Relaxed structures from a DFT study of a free-standing 1.8 nm thick (110) film of Pt (Fm-3m); 13 atomic layers

They can include metastable forms, forms that only their symmetry keeps from distorting, and reference structures, such as a clean host or a free molecule. Many lattices were held, and may come from another functional.

A film (13 Pt atoms), relaxed in PBEsol:
13
Lattice="2.7698 0 0 0 3.9171 0 0 0 31.6" pbc="T T F"
Pt 0 0 7.631
Pt 1.385 1.959 8.806
Pt 0 0 10.298
Pt 1.385 1.959 11.655
Pt 0 0 13.035
Pt 1.385 1.959 14.424
Pt 0 0 15.8
Pt 1.385 1.959 17.176
Pt 0 0 18.565
Pt 1.385 1.959 19.945
Pt 0 0 21.302
Pt 1.385 1.959 22.794
Pt 0 0 23.969
